Relaxed structures: Im-3m K(111) on P4/mmm NbIr(101)

2 cells of K(111) on 7 of NbIr(101), with [10-1] along [12-1]; the film is strained by +0.6% and −2.3% in the plane and +0.4% along its normal. The learned potential PET-MAD placed the film on the substrate, for up to three pairs of terminations. DFT then relaxed up to 6 Å on each side of the interface, with the rest of the substrate held and the rest of the film rigid, and the same atoms of each slab alone.

The interface (Ir42K16Nb42), relaxed in r2SCAN+rVV10:
100
Lattice="-5.7058 4.7974 0 -8.5587 -9.5949 0 0 0 38.4" pbc="T T F"
Nb -8.558 -9.221 7.233
Nb -11.411 -4.423 7.233
Nb -8.558 -4.423 7.233
Nb -5.705 -4.423 7.233
Nb -8.558 0.374 7.233
Nb -5.705 0.374 7.233
Nb -2.852 0.374 7.233
Ir -9.981 -6.823 7.426
Ir -7.128 -6.823 7.426
Ir -9.981 -2.025 7.426
Ir -7.128 -2.025 7.426
Ir -4.275 -2.025 7.426
Ir -7.128 2.772 7.426
Ir -4.275 2.772 7.426
Ir -12.838 -4.344 9.454
Ir -9.985 -4.344 9.454
Ir -7.132 -4.344 9.454
Ir -4.279 -4.344 9.454
Ir -7.132 0.454 9.454
Ir -4.279 0.454 9.454
Ir -1.427 0.454 9.454
Nb -11.412 -6.778 9.677
Nb -8.56 -6.778 9.677
Nb -11.412 -1.98 9.677
Nb -8.56 -1.98 9.677
Nb -5.707 -1.98 9.677
Nb -2.854 -1.98 9.677
Nb -5.707 2.817 9.677
Ir -9.985 -7.488 11.899
Ir -7.132 -7.488 11.899
Nb -11.412 -5.09 11.899
Nb -8.559 -5.09 11.899
Nb -5.706 -5.09 11.899
Ir -9.985 -2.691 11.899
Ir -7.132 -2.691 11.899
Ir -4.279 -2.691 11.899
Nb -8.559 -0.292 11.899
Nb -5.706 -0.292 11.899
Nb -2.853 -0.292 11.899
Ir -7.132 2.107 11.899
Ir -4.279 2.107 11.899
Nb -5.706 4.505 11.899
Nb -8.559 -8.191 14.192
Ir -12.838 -5.792 14.192
Ir -9.985 -5.792 14.192
Ir -7.132 -5.792 14.192
Nb -11.412 -3.393 14.192
Nb -8.559 -3.393 14.192
Nb -5.706 -3.393 14.192
Ir -9.985 -0.994 14.192
Ir -7.132 -0.994 14.192
Ir -4.279 -0.994 14.192
Ir -1.426 -0.994 14.192
Nb -8.559 1.404 14.192
Nb -5.706 1.404 14.192
Nb -2.853 1.404 14.192
Nb -11.392 -6.48 16.382
Nb -8.496 -6.488 16.432
Nb -11.472 -1.713 16.437
Nb -8.604 -1.704 16.382
Nb -5.62 -1.674 16.413
Nb -5.805 3.099 16.424
Nb -2.85 -1.7 16.457
Ir -12.828 -4.154 16.605
Ir -9.997 -4.119 16.612
Ir -7.132 -4.086 16.626
Ir -4.264 -4.136 16.579
Ir -7.141 0.642 16.584
Ir -4.281 0.713 16.629
Ir -1.415 0.7 16.64
Ir -10.005 -6.413 18.638
Ir -7.155 -1.632 18.587
Ir -9.976 -1.547 18.649
Ir -4.277 3.176 18.605
Ir -7.129 -6.249 18.731
Ir -4.298 -1.467 18.73
Ir -1.423 -1.467 18.74
Nb -5.583 -3.911 18.812
Nb -2.852 0.85 18.843
Nb -8.396 -8.742 18.899
Nb -8.67 -3.982 18.851
Nb -8.526 0.843 18.921
Nb -5.879 0.822 18.874
Nb -11.455 -3.988 18.96
K -9.175 -6.438 21.7
K -11.034 -1.292 21.653
K -4.926 3.016 21.714
K -7.008 -1.758 21.763
K -3.057 -1.564 21.795
K -11.521 -4.071 24.366
K -1.808 1.219 25.447
K -8.725 -0.511 25.514
K -7.286 -4.837 26.638
K -5.86 2.36 26.638
K -11.539 -4.045 28.375
K -4.407 -1.646 28.375
K -10.059 -8.058 29.709
K -8.633 -0.862 29.709
K -7.156 -4.881 31.08
K -5.729 2.315 31.08

The strained slab of Im-3m K(111) alone (K16), relaxed in r2SCAN+rVV10:
16
Lattice="-5.7058 4.7974 0 -8.5587 -9.5949 0 0 0 24" pbc="T T F"
K -10.263 -8.111 6.866
K -8.826 -0.911 6.884
K -7.373 -4.951 8.203
K -5.942 2.255 8.207
K -11.61 -4.166 9.611
K -4.484 -1.771 9.604
K -10.174 -8.174 11.312
K -8.745 -0.974 11.317
K -7.308 -4.974 12.692
K -5.881 2.222 12.692
K -11.56 -4.182 14.43
K -4.428 -1.783 14.43
K -10.08 -8.196 15.763
K -8.654 -1 15.763
K -7.177 -5.019 17.134
K -5.751 2.177 17.134
